Relaxed structures: Pm-3m Ti3AlN(110) on Fd-3m Ca2Nb2O7(110)

3 cells of Ti3AlN(110) on 1 of Ca2Nb2O7(110), with [1-11] along [1-10]; the film is strained by +3.5% and +3.5% in the plane and −2.9% along its normal. The learned potential PET-MAD placed the film on the substrate, for up to three pairs of terminations. DFT then relaxed up to 6 Å on each side of the interface, with the rest of the substrate held and the rest of the film rigid, and the same atoms of each slab alone.

The interface (12 Al, 20 Ca, 12 N, 20 Nb, 70 O and 36 Ti atoms), relaxed in r2SCAN+rVV10:
170
Lattice="7.3645 0 0 0 10.415 0 0 0 43.2" pbc="T T F"
O 1.492 2.868 6.787
O 5.863 2.868 6.795
Nb 7.36 3.786 7.287
Ca 3.673 4.006 7.343
O 1.39 5.416 7.556
O 5.986 5.421 7.556
O 3.684 6.147 8.744
Ca 1.875 1.319 8.995
Ca 5.483 1.318 8.998
O 0 7.291 9.019
O 3.678 2.783 9.065
O 0.001 3.284 9.097
Nb 1.745 6.417 9.111
Nb 5.614 6.416 9.113
O 3.681 10.117 9.055
O 7.363 0.307 9.265
O 2.253 7.931 10.268
O 5.115 7.932 10.27
O 1.471 5.232 10.504
O 5.891 5.231 10.505
Nb 3.682 9.238 10.649
Ca 0.001 9.172 10.806
Nb 0 3.808 10.987
Ca 3.682 3.805 11.029
O 2.259 0.065 11.324
O 5.102 0.066 11.327
O 1.462 2.675 11.3
O 5.9 2.676 11.297
O 0 0.596 12.731
Nb 1.841 1.302 12.731
Nb 5.523 1.302 12.731
O 3.682 2.008 12.731
O 0 4.612 12.731
O 3.682 5.207 12.731
Ca 1.841 6.509 12.731
Ca 5.523 6.509 12.731
O 0 7.811 12.731
O 3.682 8.407 12.731
O 2.262 0 14.151
O 5.102 0 14.151
O 1.42 2.604 14.151
O 5.945 2.604 14.151
Nb 0 3.906 14.573
Ca 3.682 3.906 14.573
Ca 0 9.113 14.573
Nb 3.682 9.113 14.573
O 1.42 5.207 14.994
O 5.945 5.207 14.994
O 2.262 7.811 14.994
O 5.102 7.811 14.994
O 0 0 16.414
Ca 1.841 1.302 16.414
Ca 5.523 1.302 16.414
O 3.682 2.604 16.414
O 0 3.2 16.414
O 3.682 5.803 16.414
Nb 1.841 6.509 16.414
Nb 5.523 6.509 16.414
O 0 7.215 16.414
O 3.682 9.819 16.414
O 1.42 5.207 17.833
O 5.945 5.207 17.833
O 2.262 7.811 17.833
O 5.102 7.811 17.833
Nb 0 3.906 18.255
Ca 3.682 3.906 18.255
Ca 0 9.113 18.255
Nb 3.682 9.113 18.255
O 2.262 0 18.676
O 5.102 0 18.676
O 1.42 2.604 18.676
O 5.945 2.604 18.676
O 3.695 1.99 20.033
O 3.674 5.295 20.012
O 0.02 0.553 20.104
Nb 1.853 1.308 20.085
Nb 5.551 1.258 20.085
O 0.005 4.651 20.111
Ca 1.87 6.6 20.086
Ca 5.475 6.628 20.053
O 3.672 8.454 20.131
O 0.015 7.869 20.16
O 5.937 2.641 21.43
O 1.472 2.714 21.375
O 5.146 0.017 21.52
Ca 3.725 3.767 21.556
O 2.209 10.409 21.557
Ca 0.03 9.195 21.873
Nb 7.333 3.987 21.985
Nb 3.641 9.11 22.189
O 5.329 7.973 22.446
O 5.711 5.127 22.495
O 1.25 5.353 22.569
O 2.36 7.778 22.608
Ca 5.444 1.267 23.428
O 3.748 2.637 23.434
Ca 1.958 1.377 23.501
O 0.173 2.909 23.549
Nb 5.884 6.683 23.784
O 3.625 9.999 23.818
Nb 1.931 6.389 24.13
O 7.26 0.079 24.293
O 0.247 7.39 24.348
O 3.959 6.61 24.49
Ca 4.467 4.154 24.708
O 6.628 5.109 24.891
O 2.145 4.538 24.963
O 5.89 2.278 25.48
Nb 0.312 3.458 25.538
O 1.577 1.627 25.827
Ti 7.114 0.681 26.008
Ti 7.063 6.434 26.327
Ti 4.422 7.416 26.277
Ti 2.3 10.122 26.598
Ti 2.176 4.946 26.85
Ti 5.079 2.635 27.151
Ti 1.96 2.186 27.79
N 5.815 7.237 27.795
Al 2.072 7.491 27.788
N 0.847 0.279 27.878
N 3.466 3.711 27.865
Al 4.562 0.182 27.977
Ti 6.96 8.988 27.956
Al 7.211 4.033 28.109
Ti 4.73 5.406 28.149
Ti 6.895 1.29 29.112
Ti 7.16 6.521 29.331
Ti 4.544 8.084 29.26
Ti 2.13 9.95 29.384
Ti 2.249 4.658 29.479
Ti 4.491 2.859 29.602
Al 2.123 2.026 30.743
N 3.413 8.988 30.748
Al 7.083 8.985 30.749
Ti 4.644 0.272 30.835
N 5.911 2.003 30.782
Ti 7.055 3.842 30.798
Al 4.684 5.534 30.799
N 0.985 5.562 30.782
Ti 2.218 7.274 30.817
Ti 7.134 1.154 32.191
Ti 4.672 2.895 32.195
Ti 2.225 4.626 32.191
Ti 7.127 6.366 32.195
Ti 4.679 8.098 32.191
Ti 2.217 9.838 32.195
N 0.991 0.293 33.612
Al 4.673 0.297 33.613
Ti 2.219 2.025 33.563
N 3.446 3.764 33.612
Al 7.128 3.769 33.613
Ti 4.674 5.497 33.563
Al 2.218 7.24 33.613
N 5.901 7.236 33.612
Ti 7.129 8.968 33.563
Ti 7.178 1.117 35.117
Ti 4.616 2.934 35.117
Ti 2.268 4.588 35.117
Ti 7.071 6.406 35.117
Ti 4.723 8.06 35.117
Ti 2.161 9.878 35.117
Al 2.216 2.031 36.338
N 5.909 2.044 36.303
N 0.999 5.516 36.303
Al 4.671 5.503 36.338
N 3.454 8.988 36.303
Al 7.126 8.975 36.338
Ti 4.673 0.29 36.433
Ti 7.127 3.761 36.433
Ti 2.218 7.233 36.433

The strained slab of Pm-3m Ti3AlN(110) alone (12 Al, 12 N and 36 Ti atoms), relaxed in r2SCAN+rVV10:
60
Lattice="7.3645 0 0 0 10.415 0 0 0 23.04" pbc="T T F"
Ti 7.064 1.165 6.674
Ti 4.628 2.918 6.676
Ti 2.153 4.636 6.675
Ti 7.081 6.389 6.676
Ti 4.608 8.106 6.674
Ti 2.173 9.861 6.676
Al 4.618 0.305 7.821
Al 7.072 3.777 7.822
Al 2.162 7.249 7.821
N 0.936 0.305 7.905
N 3.39 3.777 7.904
N 5.845 7.248 7.906
Ti 2.163 2.041 8.05
Ti 4.616 5.513 8.05
Ti 7.072 8.985 8.049
Ti 7.073 1.165 9.351
Ti 4.616 2.919 9.354
Ti 2.163 4.636 9.352
Ti 7.07 6.389 9.354
Ti 4.618 8.108 9.351
Ti 2.161 9.861 9.354
Ti 4.619 0.305 10.8
Al 2.163 2.041 10.755
N 5.845 2.042 10.752
Ti 7.074 3.776 10.801
N 0.936 5.513 10.752
Al 4.617 5.513 10.755
Ti 2.164 7.248 10.8
N 3.39 8.985 10.752
Al 7.072 8.984 10.755
Ti 7.077 1.168 12.172
Ti 4.615 2.909 12.176
Ti 2.167 4.64 12.172
Ti 7.07 6.38 12.176
Ti 4.622 8.111 12.172
Ti 2.16 9.852 12.176
Ti 2.162 2.039 13.545
Ti 4.617 5.51 13.545
Ti 7.071 8.982 13.545
N 0.934 0.306 13.593
Al 4.615 0.311 13.594
N 3.389 3.778 13.593
Al 7.07 3.782 13.594
N 5.843 7.25 13.593
Al 2.161 7.254 13.594
Ti 7.12 1.131 15.098
Ti 4.558 2.948 15.098
Ti 2.211 4.602 15.098
Ti 7.013 6.42 15.098
Ti 4.666 8.074 15.098
Ti 2.103 9.892 15.098
Al 2.159 2.045 16.32
N 5.851 2.058 16.284
N 0.942 5.53 16.284
Al 4.613 5.517 16.32
N 3.397 9.001 16.284
Al 7.068 8.989 16.32
Ti 4.615 0.303 16.414
Ti 7.07 3.775 16.414
Ti 2.16 7.247 16.414

The interface (12 Al, 20 Ca, 12 N, 20 Nb, 70 O and 36 Ti atoms), relaxed in r2SCAN+rVV10:
170
Lattice="7.3645 0 0 0 10.415 0 0 0 44.8" pbc="T T F"
O 1.492 2.868 7.197
O 5.863 2.868 7.205
Nb 7.36 3.786 7.698
Ca 3.673 4.006 7.753
O 1.39 5.416 7.967
O 5.986 5.421 7.966
O 3.684 6.147 9.155
Ca 1.875 1.319 9.406
Ca 5.483 1.318 9.409
O 0 7.291 9.43
O 3.678 2.783 9.476
O 0.001 3.284 9.507
Nb 1.745 6.417 9.521
Nb 5.614 6.416 9.523
O 3.681 10.117 9.465
O 7.363 0.307 9.675
O 2.253 7.931 10.678
O 5.115 7.932 10.68
O 1.471 5.232 10.914
O 5.891 5.231 10.915
Nb 3.682 9.238 11.059
Ca 0.001 9.172 11.217
Nb 0 3.808 11.397
Ca 3.682 3.805 11.439
O 2.259 0.065 11.734
O 5.102 0.066 11.737
O 1.462 2.675 11.71
O 5.9 2.676 11.707
O 0 0.596 13.142
Nb 1.841 1.302 13.142
Nb 5.523 1.302 13.142
O 3.682 2.008 13.142
O 0 4.612 13.142
O 3.682 5.207 13.142
Ca 1.841 6.509 13.142
Ca 5.523 6.509 13.142
O 0 7.811 13.142
O 3.682 8.407 13.142
O 2.262 0 14.561
O 5.102 0 14.561
O 1.42 2.604 14.561
O 5.945 2.604 14.561
Nb 0 3.906 14.983
Ca 3.682 3.906 14.983
Ca 0 9.113 14.983
Nb 3.682 9.113 14.983
O 1.42 5.207 15.404
O 5.945 5.207 15.404
O 2.262 7.811 15.404
O 5.102 7.811 15.404
O 0 0 16.824
Ca 1.841 1.302 16.824
Ca 5.523 1.302 16.824
O 3.682 2.604 16.824
O 0 3.2 16.824
O 3.682 5.803 16.824
Nb 1.841 6.509 16.824
Nb 5.523 6.509 16.824
O 0 7.215 16.824
O 3.682 9.819 16.824
O 1.42 5.207 18.244
O 5.945 5.207 18.244
O 2.262 7.811 18.244
O 5.102 7.811 18.244
Nb 0 3.906 18.665
Ca 3.682 3.906 18.665
Ca 0 9.113 18.665
Nb 3.682 9.113 18.665
O 2.262 0 19.086
O 5.102 0 19.086
O 1.42 2.604 19.086
O 5.945 2.604 19.086
O 7.35 0.594 20.439
O 3.665 5.288 20.378
Ca 1.862 6.588 20.417
Ca 5.491 6.582 20.399
Nb 1.782 1.24 20.462
Nb 5.47 1.263 20.478
O 3.661 2 20.5
O 0.022 4.766 20.503
O 3.673 8.523 20.529
O 0 7.88 20.587
O 5.987 2.62 21.873
O 2.101 0.035 22.007
O 5.252 0.039 21.989
O 1.39 2.601 21.962
Ca 3.648 3.823 22.014
Nb 7.363 3.871 22.272
Ca 7.356 9.071 22.4
O 5.65 5.28 22.598
Nb 3.648 9.297 22.564
O 1.699 5.186 22.774
O 5.108 7.974 22.911
O 2.356 7.894 22.992
O 3.795 2.558 23.805
Nb 5.648 6.516 23.97
Ca 1.976 1.312 24.099
Ca 5.53 1.287 24.057
O 7.178 3.778 24.086
Nb 1.846 6.429 24.138
O 0.038 7.246 24.08
O 3.704 10.133 24.179
O 3.745 6.283 24.821
O 7.236 10.363 24.886
Ca 4.137 3.891 25.374
O 1.726 3.05 25.587
O 5.893 5.491 25.664
O 1.473 5.778 25.954
O 6.077 2.636 26.119
Nb 0.08 4.138 26.122
Ti 6.941 9.945 26.666
Ti 4.569 6.423 26.954
Ti 2.143 2.653 27.323
N 5.605 0.306 27.931
Ti 6.553 2.205 27.933
Ti 1.885 5.653 27.881
N 3.158 7.346 28.002
N 0.712 3.788 28.126
Ti 4.337 9.065 28.083
Al 1.757 0.25 28.212
Al 6.742 7.461 28.177
Al 4.204 4.027 28.377
Ti 4.206 1.264 29.268
Ti 6.75 4.872 29.291
Ti 1.822 8.181 29.324
Ti 6.725 9.969 29.638
Ti 4.314 6.526 29.665
Ti 1.774 3.049 29.768
N 3.212 2.031 30.909
Al 6.806 2.05 30.914
N 5.685 5.539 30.923
Al 1.952 5.592 30.9
N 0.76 8.987 30.907
Al 4.386 9.053 30.901
Ti 1.888 0.352 30.974
Ti 4.404 3.819 31.025
Ti 6.841 7.319 30.998
Ti 4.468 1.16 32.35
Ti 6.923 4.632 32.35
Ti 2.013 8.104 32.35
Ti 2.009 2.896 32.356
Ti 4.464 6.368 32.356
Ti 6.919 9.839 32.356
Ti 6.869 2.066 33.722
Ti 1.959 5.538 33.722
Ti 4.414 9.01 33.722
Al 1.937 0.347 33.756
N 5.678 0.306 33.78
N 0.769 3.777 33.78
Al 4.392 3.819 33.756
N 3.224 7.249 33.78
Al 6.846 7.29 33.756
Ti 4.322 1.265 35.043
Ti 6.777 4.737 35.043
Ti 1.867 8.208 35.043
Ti 1.828 3.031 35.39
Ti 4.283 6.503 35.39
Ti 6.738 9.975 35.39
Ti 1.885 0.385 36.528
Al 6.734 2.164 36.512
Ti 4.34 3.856 36.528
Al 1.824 5.635 36.512
Ti 6.795 7.328 36.528
Al 4.279 9.107 36.512
N 3.132 2.105 36.649
N 5.587 5.577 36.649
N 0.677 9.048 36.649
Ti 4.457 1.169 37.617
Ti 6.912 4.641 37.617
Ti 2.002 8.112 37.617

The strained slab of Pm-3m Ti3AlN(110) alone (12 Al, 12 N and 36 Ti atoms), relaxed in r2SCAN+rVV10:
60
Lattice="7.3645 0 0 0 10.415 0 0 0 24" pbc="T T F"
Ti 1.882 2.945 6.681
Ti 4.337 6.416 6.682
Ti 6.792 9.888 6.682
N 5.475 0.402 7.65
N 0.565 3.874 7.651
N 3.02 7.345 7.65
Al 1.701 0.471 7.825
Ti 6.702 2.139 7.831
Al 4.156 3.942 7.825
Ti 1.793 5.611 7.831
Al 6.612 7.413 7.825
Ti 4.249 9.081 7.832
Ti 4.194 1.305 8.95
Ti 6.649 4.777 8.95
Ti 1.74 8.249 8.95
Ti 1.761 3.033 9.298
Ti 4.215 6.504 9.298
Ti 6.671 9.977 9.298
Ti 1.866 0.351 10.622
N 3.146 2.052 10.555
Al 6.774 2.09 10.571
Ti 4.321 3.822 10.622
N 5.601 5.524 10.555
Al 1.865 5.561 10.571
Ti 6.775 7.294 10.622
N 0.691 8.995 10.555
Al 4.32 9.033 10.571
Ti 4.402 1.164 11.997
Ti 1.943 2.9 12.003
Ti 6.856 4.636 11.997
Ti 4.397 6.371 12.003
Ti 1.947 8.107 11.997
Ti 6.852 9.843 12.003
N 5.612 0.31 13.427
Al 1.871 0.351 13.403
Ti 6.803 2.07 13.37
N 0.703 3.781 13.427
Al 4.325 3.823 13.403
Ti 1.893 5.542 13.37
N 3.157 7.253 13.427
Al 6.78 7.294 13.403
Ti 4.348 9.014 13.37
Ti 4.255 1.269 14.69
Ti 6.71 4.74 14.69
Ti 1.801 8.212 14.69
Ti 1.762 3.035 15.037
Ti 4.216 6.507 15.037
Ti 6.671 9.979 15.037
Ti 1.819 0.389 16.175
Al 6.667 2.168 16.159
Ti 4.274 3.86 16.175
Al 1.758 5.639 16.159
Ti 6.729 7.332 16.175
Al 4.213 9.111 16.159
N 3.066 2.109 16.296
N 5.52 5.581 16.296
N 0.611 9.052 16.296
Ti 4.391 1.173 17.264
Ti 6.846 4.644 17.264
Ti 1.936 8.116 17.264

The interface (12 Al, 20 Ca, 12 N, 20 Nb, 70 O and 36 Ti atoms), relaxed in r2SCAN+rVV10:
170
Lattice="7.3645 0 0 0 10.415 0 0 0 44.8" pbc="T T F"
O 1.492 2.868 7.103
O 5.863 2.868 7.111
Nb 7.36 3.786 7.604
Ca 3.673 4.006 7.659
O 1.39 5.416 7.873
O 5.986 5.421 7.872
O 3.684 6.147 9.061
Ca 1.875 1.319 9.312
Ca 5.483 1.318 9.315
O 0 7.291 9.335
O 3.678 2.783 9.382
O 0.001 3.284 9.413
Nb 1.745 6.417 9.427
Nb 5.614 6.416 9.429
O 3.681 10.117 9.371
O 7.363 0.307 9.581
O 2.253 7.931 10.584
O 5.115 7.932 10.586
O 1.471 5.232 10.82
O 5.891 5.231 10.821
Nb 3.682 9.238 10.965
Ca 0.001 9.172 11.123
Nb 0 3.808 11.303
Ca 3.682 3.805 11.345
O 2.259 0.065 11.64
O 5.102 0.066 11.643
O 1.462 2.675 11.616
O 5.9 2.676 11.613
O 0 0.596 13.048
Nb 1.841 1.302 13.048
Nb 5.523 1.302 13.048
O 3.682 2.008 13.048
O 0 4.612 13.048
O 3.682 5.207 13.048
Ca 1.841 6.509 13.048
Ca 5.523 6.509 13.048
O 0 7.811 13.048
O 3.682 8.407 13.048
O 2.262 0 14.467
O 5.102 0 14.467
O 1.42 2.604 14.467
O 5.945 2.604 14.467
Nb 0 3.906 14.889
Ca 3.682 3.906 14.889
Ca 0 9.113 14.889
Nb 3.682 9.113 14.889
O 1.42 5.207 15.31
O 5.945 5.207 15.31
O 2.262 7.811 15.31
O 5.102 7.811 15.31
O 0 0 16.73
Ca 1.841 1.302 16.73
Ca 5.523 1.302 16.73
O 3.682 2.604 16.73
O 0 3.2 16.73
O 3.682 5.803 16.73
Nb 1.841 6.509 16.73
Nb 5.523 6.509 16.73
O 0 7.215 16.73
O 3.682 9.819 16.73
O 1.42 5.207 18.15
O 5.945 5.207 18.15
O 2.262 7.811 18.15
O 5.102 7.811 18.15
Nb 0 3.906 18.571
Ca 3.682 3.906 18.571
Ca 0 9.113 18.571
Nb 3.682 9.113 18.571
O 2.262 0 18.992
O 5.102 0 18.992
O 1.42 2.604 18.992
O 5.945 2.604 18.992
O 3.677 5.282 20.335
Ca 1.863 6.615 20.317
Ca 5.479 6.637 20.348
O 0.005 0.62 20.395
Nb 5.555 1.25 20.368
Nb 1.899 1.265 20.372
O 3.689 2.045 20.365
O 0.021 4.661 20.403
O 7.362 7.867 20.437
O 3.672 8.494 20.409
O 2.253 0.066 21.837
O 5.078 0.093 21.842
O 1.448 2.654 21.792
O 5.914 2.652 21.817
Ca 3.683 3.825 21.987
Nb 0.001 3.792 22.19
Ca 7.353 9.189 22.34
Nb 3.7 9.305 22.545
O 1.539 5.277 22.605
O 5.853 5.275 22.557
O 5.108 7.973 22.812
O 2.24 7.955 22.856
O 7.321 0.313 23.847
O 3.631 2.785 23.924
Nb 1.77 6.48 23.945
Ca 1.792 1.395 24.05
O 0.097 3.466 24.035
Nb 5.618 6.438 23.953
Ca 5.484 1.375 24.114
O 0.005 7.28 24.107
O 3.66 10.095 24.18
O 3.677 6.201 24.354
O 5.985 5.309 25.396
Ca 3.857 4.125 25.514
O 1.441 5.552 25.742
O 5.742 2.791 26.105
Nb 0.058 3.879 26.064
O 1.212 2.335 26.284
Ti 1.306 6.261 27.61
Ti 3.504 9.751 27.711
Al 1.148 1.256 27.786
N 2.311 7.99 27.909
Ti 5.733 2.839 27.986
N 7.179 4.526 27.957
Al 6.005 8.082 27.97
N 4.598 0.955 28.067
Al 3.559 4.627 28.337
Ti 1.062 9.023 29.093
Ti 5.974 0.125 29.217
Ti 6.078 5.607 29.25
Ti 3.675 7.258 29.245
Ti 3.406 1.957 29.304
Ti 1.142 3.838 29.39
Ti 0.985 1.228 30.643
Al 1.157 6.358 30.709
Al 3.548 9.78 30.696
N 7.298 9.835 30.695
N 2.34 2.872 30.789
Al 5.99 2.885 30.784
N 4.836 6.379 30.755
Ti 6.089 8.101 30.777
Ti 3.67 4.585 30.905
Ti 6.004 0.247 32.137
Ti 6.099 5.496 32.132
Ti 1.156 8.968 32.115
Ti 3.536 1.932 32.163
Ti 1.146 3.762 32.199
Ti 3.6 7.212 32.183
Al 1.114 1.139 33.575
N 4.797 1.14 33.577
Ti 6.026 2.873 33.559
Al 3.569 4.611 33.575
N 7.251 4.611 33.577
Ti 1.116 6.345 33.559
N 2.342 8.083 33.577
Al 6.024 8.083 33.575
Ti 3.571 9.817 33.559
Ti 6.023 0.272 34.97
Ti 3.572 2.004 34.973
Ti 1.113 3.744 34.97
Ti 6.027 5.476 34.973
Ti 3.568 7.215 34.97
Ti 1.117 8.947 34.973
N 2.339 2.872 36.331
N 4.794 6.343 36.331
N 7.248 9.815 36.331
Ti 1.113 1.135 36.393
Ti 3.568 4.607 36.393
Ti 6.023 8.079 36.393
Al 6.024 2.876 36.515
Al 1.114 6.347 36.515
Al 3.569 9.819 36.515
Ti 6.096 0.22 37.722
Ti 3.496 2.056 37.726
Ti 1.186 3.692 37.722
Ti 5.95 5.528 37.726
Ti 3.641 7.163 37.722
Ti 1.041 9 37.726

The strained slab of Pm-3m Ti3AlN(110) alone (12 Al, 12 N and 36 Ti atoms), relaxed in r2SCAN+rVV10:
60
Lattice="7.3645 0 0 0 10.415 0 0 0 23.04" pbc="T T F"
Ti 6.012 2.858 6.581
Ti 1.109 6.352 6.569
Ti 3.562 9.818 6.57
Al 1.114 1.152 6.731
N 4.825 1.185 6.7
Al 3.574 4.623 6.73
N 7.29 4.67 6.712
N 2.371 8.132 6.703
Al 6.029 8.093 6.73
Ti 6.073 0.229 7.932
Ti 3.512 2.049 7.934
Ti 1.172 3.712 7.93
Ti 5.969 5.524 7.932
Ti 3.623 7.178 7.93
Ti 1.06 8.997 7.933
N 2.345 2.886 9.445
Al 6.03 2.89 9.404
Al 1.124 6.365 9.403
N 4.801 6.358 9.445
Al 3.576 9.835 9.402
N 7.255 9.829 9.446
Ti 1.111 1.155 9.482
Ti 3.578 4.62 9.483
Ti 6.03 8.093 9.483
Ti 6.024 0.286 10.852
Ti 3.574 2.012 10.853
Ti 1.117 3.762 10.851
Ti 6.033 5.488 10.852
Ti 3.572 7.232 10.851
Ti 1.123 8.96 10.853
Ti 6.032 2.887 12.247
Ti 1.123 6.359 12.247
Ti 3.578 9.831 12.247
Al 1.121 1.153 12.264
N 4.803 1.154 12.266
Al 3.576 4.625 12.264
N 7.258 4.625 12.266
N 2.348 8.097 12.266
Al 6.03 8.096 12.264
Ti 6.029 0.286 13.659
Ti 3.579 2.018 13.662
Ti 1.12 3.757 13.659
Ti 6.033 5.489 13.662
Ti 3.575 7.229 13.659
Ti 1.124 8.961 13.662
N 2.345 2.886 15.02
N 4.8 6.357 15.02
N 7.255 9.829 15.02
Ti 1.12 1.149 15.081
Ti 3.575 4.621 15.081
Ti 6.029 8.093 15.081
Al 6.03 2.89 15.203
Al 1.121 6.361 15.203
Al 3.575 9.833 15.203
Ti 6.103 0.234 16.41
Ti 3.502 2.07 16.415
Ti 1.193 3.705 16.41
Ti 5.957 5.542 16.415
Ti 3.648 7.177 16.41
Ti 1.047 9.014 16.415
